Relaxed structures from a DFT study of these cases:
- the reaction HfI* + F* + HI(g) → HfI2* + HF(g) at a top Hf atom (originally bonded to 5 F and 1 O) on amorphous HfO2 with 6.7 F per nm²
- the reaction HfI2* + 2 F* → Hf vacancy + HfF2I2(g) at a top Hf atom (originally bonded to 5 F and 1 O) on amorphous HfO2 with 6.7 F per nm²
- the reaction Hf* + 4 F* → Hf vacancy + HfF4(g) at a top Hf atom (originally bonded to 5 F and 1 O) on amorphous HfO2 with 6.7 F per nm²
- the reaction Hf* + 4 F* + 2 HI(g) → Hf vacancy + HfF2I2(g) + 2 HF(g) at a top Hf atom (originally bonded to 5 F and 1 O) on amorphous HfO2 with 6.7 F per nm²
- the reaction HfI* + F* + SiI4(g) → HfI2* + SiFI3(g) at a top Hf atom (originally bonded to 5 F and 1 O) on amorphous HfO2 with 6.7 F per nm²
- the reaction Hf* + 4 F* + 2 SiI4(g) → Hf vacancy + HfF2I2(g) + 2 SiFI3(g) at a top Hf atom (originally bonded to 5 F and 1 O) on amorphous HfO2 with 6.7 F per nm²
- a top Hf atom (originally bonded to 5 F and 1 O) carrying 1 I (the surface has 1 F fewer) on amorphous HfO2 with 6.7 F per nm²
- a top Hf atom (originally bonded to 5 F and 1 O) carrying 2 I (the surface has 2 F fewer) on amorphous HfO2 with 6.7 F per nm²

They can include metastable forms and reference structures, such as a clean host or a free molecule. Learned potentials proposed many of the starting structures, and made any amorphous part.

A slab (F6H6Hf28I2O55), relaxed in r2SCAN+rVV10 with the first 49 atoms held:
97
Lattice="11.0452 0 0 -0.3012 10.8186 0 0 0 32.5" pbc="T T F"
H 3.936 6.808 6
O 4.147 7.473 6.655
H 0.503 1.544 7.021
H 2.618 3.776 7.005
O 1.034 0.885 7.479
O 1.971 3.436 7.627
H 6.892 8.544 7.691
O 1.544 9.102 7.869
O 9.528 8.735 8.066
Hf 3.057 7.979 8.209
H 4.377 10.627 8.22
O 2.018 6.307 8.3
O 4.565 9.685 8.312
O 6.901 8.257 8.61
Hf -0.088 9.996 8.559
O 10.165 4.413 8.75
Hf 2.333 1.742 8.914
O 4.261 1.958 8.916
Hf 1.026 4.792 8.981
H 6.879 6.044 8.958
O 9.872 0.572 9.287
O 6.962 5.309 9.578
O 7.571 2.533 9.751
Hf 8.725 8.243 9.782
O 1.72 0.124 9.932
Hf 5.617 9.168 10.042
O 1.548 3.061 10.13
Hf 8.717 4.309 10.109
O 3.958 7.954 10.117
Hf 5.618 2.347 10.356
O 9.403 6.454 10.389
O 10.53 9.066 10.431
O 5.564 0.263 10.567
Hf 8.797 1.012 10.78
O 7.66 9.826 10.836
O 0.983 5.385 10.872
O 5.046 4.194 10.951
O 6.887 7.56 10.973
O 9.74 2.813 11.216
Hf 6.206 5.764 11.69
O 1.466 8.172 11.661
Hf 0.733 10.249 11.7
Hf -0.152 6.857 11.828
Hf 0.517 3.438 11.92
O 7.726 4.499 11.956
O 4.279 2.079 12.061
O 6.846 1.814 12.203
Hf 3.387 7.977 12.179
O 5.192 9.052 12.168
O 9.951 0.187 12.265
O 0.98 1.497 12.356
O 4.184 6.136 12.364
Hf 5.174 0.32 12.644
O 10.295 5.043 12.6
O 2.771 10.193 12.578
Hf 7.39 8.698 12.744
Hf 4.05 3.955 12.842
O 9.399 8.118 12.824
O 2.061 4.085 13.184
O 6.84 6.834 13.393
O 6.724 10.461 13.496
Hf 7.412 3.172 13.603
O 5.788 4.363 13.67
O 0.415 9.899 13.731
O 0.396 6.865 13.922
Hf 10.742 1.057 14
O -0.053 3.148 14.229
O 2.989 8.095 14.232
O 8.81 1.761 14.343
O 4.468 0.089 14.542
Hf 10.291 5.149 14.582
O 3.775 2.704 14.664
O 8.313 4.737 14.731
Hf 2.232 10.093 14.749
Hf 10.139 8.603 14.778
O 7.837 8.672 14.929
O 1.534 1.189 15.046
O 6.431 1.873 14.964
Hf 1.879 3.305 15.113
Hf 7.81 0.193 15.179
Hf 7.469 6.588 15.246
O 3.356 5.192 15.328
Hf 1.933 6.83 15.393
O 9.528 10.5 15.358
O 9.466 6.821 15.612
O 0.848 5.046 15.799
F 5.431 7.057 15.806
O 0.968 8.602 15.847
Hf 4.718 1.532 15.928
F 3.07 10.772 16.615
F 6.435 0.143 16.716
F 5.289 3.492 16.754
Hf 4.633 5.434 16.833
F 6.777 5.465 16.826
F 3.072 6.91 17.118
I 2.537 2.856 17.915
I 4.845 5.795 19.566

A slab (F6H6Hf28I2O55), relaxed in r2SCAN+rVV10 with the first 49 atoms held:
97
Lattice="11.0452 0 0 -0.3012 10.8186 0 0 0 32.5" pbc="T T F"
H 3.936 6.808 6
O 4.147 7.473 6.655
H 0.503 1.544 7.021
H 2.618 3.776 7.005
O 1.034 0.885 7.479
O 1.971 3.436 7.627
H 6.892 8.544 7.691
O 1.544 9.102 7.869
O 9.528 8.735 8.066
Hf 3.057 7.979 8.209
H 4.377 10.627 8.22
O 2.018 6.307 8.3
O 4.565 9.685 8.312
O 6.901 8.257 8.61
Hf -0.088 9.996 8.559
O 10.165 4.413 8.75
Hf 2.333 1.742 8.914
O 4.261 1.958 8.916
Hf 1.026 4.792 8.981
H 6.879 6.044 8.958
O 9.872 0.572 9.287
O 6.962 5.309 9.578
O 7.571 2.533 9.751
Hf 8.725 8.243 9.782
O 1.72 0.124 9.932
Hf 5.617 9.168 10.042
O 1.548 3.061 10.13
Hf 8.717 4.309 10.109
O 3.958 7.954 10.117
Hf 5.618 2.347 10.356
O 9.403 6.454 10.389
O 10.53 9.066 10.431
O 5.564 0.263 10.567
Hf 8.797 1.012 10.78
O 7.66 9.826 10.836
O 0.983 5.385 10.872
O 5.046 4.194 10.951
O 6.887 7.56 10.973
O 9.74 2.813 11.216
Hf 6.206 5.764 11.69
O 1.466 8.172 11.661
Hf 0.733 10.249 11.7
Hf -0.152 6.857 11.828
Hf 0.517 3.438 11.92
O 7.726 4.499 11.956
O 4.279 2.079 12.061
O 6.846 1.814 12.203
Hf 3.387 7.977 12.179
O 5.192 9.052 12.168
O 9.957 0.191 12.262
O 0.986 1.501 12.353
O 4.178 6.135 12.363
Hf 5.178 0.317 12.639
O 10.284 5.04 12.599
O 2.777 10.191 12.58
Hf 7.388 8.691 12.745
Hf 4.041 3.947 12.821
O 9.402 8.127 12.816
O 2.056 4.097 13.197
O 6.846 6.84 13.4
O 6.719 10.459 13.506
Hf 7.405 3.184 13.6
O 5.775 4.351 13.632
O 0.42 9.906 13.727
O 0.409 6.856 13.908
Hf 10.748 1.066 13.997
O -0.054 3.151 14.228
O 2.979 8.085 14.235
O 8.811 1.774 14.331
O 4.467 0.118 14.535
Hf 10.267 5.148 14.585
O 3.779 2.732 14.677
Hf 2.235 10.102 14.748
O 8.27 4.753 14.797
Hf 10.142 8.623 14.767
O 7.841 8.675 14.93
O 1.544 1.188 15.039
O 6.44 1.897 14.982
Hf 1.87 3.333 15.129
Hf 7.812 0.215 15.178
Hf 7.502 6.631 15.284
Hf 1.899 6.846 15.4
O 9.524 10.514 15.353
O 3.221 5.137 15.465
O 9.506 6.84 15.578
F 5.444 6.652 15.712
O 0.781 5.047 15.829
O 0.948 8.615 15.848
Hf 4.718 1.546 15.923
F 3.087 10.729 16.602
F 6.437 0.143 16.711
F 5.351 3.57 16.768
Hf 4.443 5.377 17.012
F 3.137 7.089 17.057
I 2.567 2.692 17.915
I 7.216 6.099 18.138
F 3.996 5.431 18.854

A slab (F6H6Hf28I2O55), relaxed in r2SCAN+rVV10 with the first 49 atoms held:
97
Lattice="11.0452 0 0 -0.3012 10.8186 0 0 0 32.5" pbc="T T F"
H 3.936 6.808 6
O 4.147 7.473 6.655
H 0.503 1.544 7.021
H 2.618 3.776 7.005
O 1.034 0.885 7.479
O 1.971 3.436 7.627
H 6.892 8.544 7.691
O 1.544 9.102 7.869
O 9.528 8.735 8.066
Hf 3.057 7.979 8.209
H 4.377 10.627 8.22
O 2.018 6.307 8.3
O 4.565 9.685 8.312
O 6.901 8.257 8.61
Hf -0.088 9.996 8.559
O 10.165 4.413 8.75
Hf 2.333 1.742 8.914
O 4.261 1.958 8.916
Hf 1.026 4.792 8.981
H 6.879 6.044 8.958
O 9.872 0.572 9.287
O 6.962 5.309 9.578
O 7.571 2.533 9.751
Hf 8.725 8.243 9.782
O 1.72 0.124 9.932
Hf 5.617 9.168 10.042
O 1.548 3.061 10.13
Hf 8.717 4.309 10.109
O 3.958 7.954 10.117
Hf 5.618 2.347 10.356
O 9.403 6.454 10.389
O 10.53 9.066 10.431
O 5.564 0.263 10.567
Hf 8.797 1.012 10.78
O 7.66 9.826 10.836
O 0.983 5.385 10.872
O 5.046 4.194 10.951
O 6.887 7.56 10.973
O 9.74 2.813 11.216
Hf 6.206 5.764 11.69
O 1.466 8.172 11.661
Hf 0.733 10.249 11.7
Hf -0.152 6.857 11.828
Hf 0.517 3.438 11.92
O 7.726 4.499 11.956
O 4.279 2.079 12.061
O 6.846 1.814 12.203
Hf 3.387 7.977 12.179
O 5.192 9.052 12.168
O 9.953 0.183 12.265
O 4.182 6.138 12.344
O 0.987 1.497 12.359
Hf 5.17 0.318 12.644
O 10.289 5.05 12.598
O 2.764 10.202 12.573
Hf 7.391 8.706 12.745
Hf 4.056 3.966 12.835
O 9.404 8.111 12.8
O 2.063 4.056 13.191
O 6.791 6.856 13.449
O 6.721 10.466 13.487
Hf 7.425 3.173 13.589
O 5.805 4.354 13.597
O 0.421 9.911 13.735
O 0.368 6.881 13.945
Hf 10.745 1.064 13.998
O -0.082 3.151 14.195
O 2.964 8.118 14.229
O 8.816 1.741 14.332
O 4.475 0.022 14.547
Hf 10.255 5.148 14.577
O 3.814 2.752 14.742
O 8.29 4.71 14.786
Hf 10.122 8.598 14.764
Hf 2.224 10.075 14.757
O 6.438 1.872 14.915
O 7.902 8.714 14.867
O 1.516 1.233 15.089
Hf 1.866 3.298 15.095
Hf 7.852 0.167 15.166
O 3.401 5.359 15.209
Hf 7.406 6.571 15.285
Hf 1.909 6.822 15.402
O 9.562 10.511 15.374
O 9.405 6.817 15.611
O 0.823 5.023 15.752
Hf 4.794 1.478 15.904
O 0.988 8.635 15.855
F 6.171 5.122 16.266
F 3.344 0.129 16.66
F 6.522 0.238 16.743
F 2.641 3.58 17.035
Hf 4.215 5.032 16.999
I 5.456 7.914 16.979
F 5.049 3.08 17.203
F 2.613 6.464 17.317
I 4.426 5.144 19.762

A slab (F6H6Hf28I2O55), relaxed in r2SCAN+rVV10 with the first 49 atoms held:
97
Lattice="11.0452 0 0 -0.3012 10.8186 0 0 0 32.5" pbc="T T F"
H 3.936 6.808 6
O 4.147 7.473 6.655
H 0.503 1.544 7.021
H 2.618 3.776 7.005
O 1.034 0.885 7.479
O 1.971 3.436 7.627
H 6.892 8.544 7.691
O 1.544 9.102 7.869
O 9.528 8.735 8.066
Hf 3.057 7.979 8.209
H 4.377 10.627 8.22
O 2.018 6.307 8.3
O 4.565 9.685 8.312
O 6.901 8.257 8.61
Hf -0.088 9.996 8.559
O 10.165 4.413 8.75
Hf 2.333 1.742 8.914
O 4.261 1.958 8.916
Hf 1.026 4.792 8.981
H 6.879 6.044 8.958
O 9.872 0.572 9.287
O 6.962 5.309 9.578
O 7.571 2.533 9.751
Hf 8.725 8.243 9.782
O 1.72 0.124 9.932
Hf 5.617 9.168 10.042
O 1.548 3.061 10.13
Hf 8.717 4.309 10.109
O 3.958 7.954 10.117
Hf 5.618 2.347 10.356
O 9.403 6.454 10.389
O 10.53 9.066 10.431
O 5.564 0.263 10.567
Hf 8.797 1.012 10.78
O 7.66 9.826 10.836
O 0.983 5.385 10.872
O 5.046 4.194 10.951
O 6.887 7.56 10.973
O 9.74 2.813 11.216
Hf 6.206 5.764 11.69
O 1.466 8.172 11.661
Hf 0.733 10.249 11.7
Hf -0.152 6.857 11.828
Hf 0.517 3.438 11.92
O 7.726 4.499 11.956
O 4.279 2.079 12.061
O 6.846 1.814 12.203
Hf 3.387 7.977 12.179
O 5.192 9.052 12.168
O 9.947 0.189 12.267
O 0.978 1.499 12.353
O 4.172 6.144 12.357
Hf 5.164 0.322 12.646
O 10.289 5.041 12.61
O 2.77 10.192 12.586
Hf 7.385 8.699 12.748
Hf 4.029 3.955 12.797
O 9.405 8.126 12.819
O 2.044 4.108 13.206
O 6.858 6.843 13.395
O 6.699 10.458 13.528
Hf 7.383 3.192 13.604
O 5.768 4.385 13.609
O 0.411 9.899 13.732
O 0.416 6.85 13.921
Hf 10.731 1.065 13.997
O -0.05 3.14 14.247
O 2.972 8.082 14.241
O 8.794 1.787 14.336
O 4.439 0.137 14.545
O 3.799 2.753 14.546
Hf 10.285 5.13 14.597
O 8.279 4.747 14.802
Hf 10.121 8.625 14.769
Hf 2.224 10.113 14.757
O 7.848 8.66 14.928
O 1.531 1.176 15.031
O 6.407 1.934 14.99
Hf 1.908 3.302 15.138
Hf 7.778 0.253 15.191
Hf 7.508 6.624 15.274
Hf 1.885 6.866 15.409
O 9.499 10.52 15.352
O 3.244 5.128 15.511
O 9.514 6.831 15.589
F 5.455 6.672 15.691
O 0.815 5.024 15.84
Hf 4.632 1.609 15.913
O 0.945 8.614 15.865
F 3.054 10.815 16.63
F 6.403 0.183 16.715
F 5.246 3.566 16.817
F 2.901 2.59 16.858
Hf 4.428 5.419 17.003
F 3.206 7.152 17.04
I 7.146 6.108 18.161
I 3.283 4.884 19.429
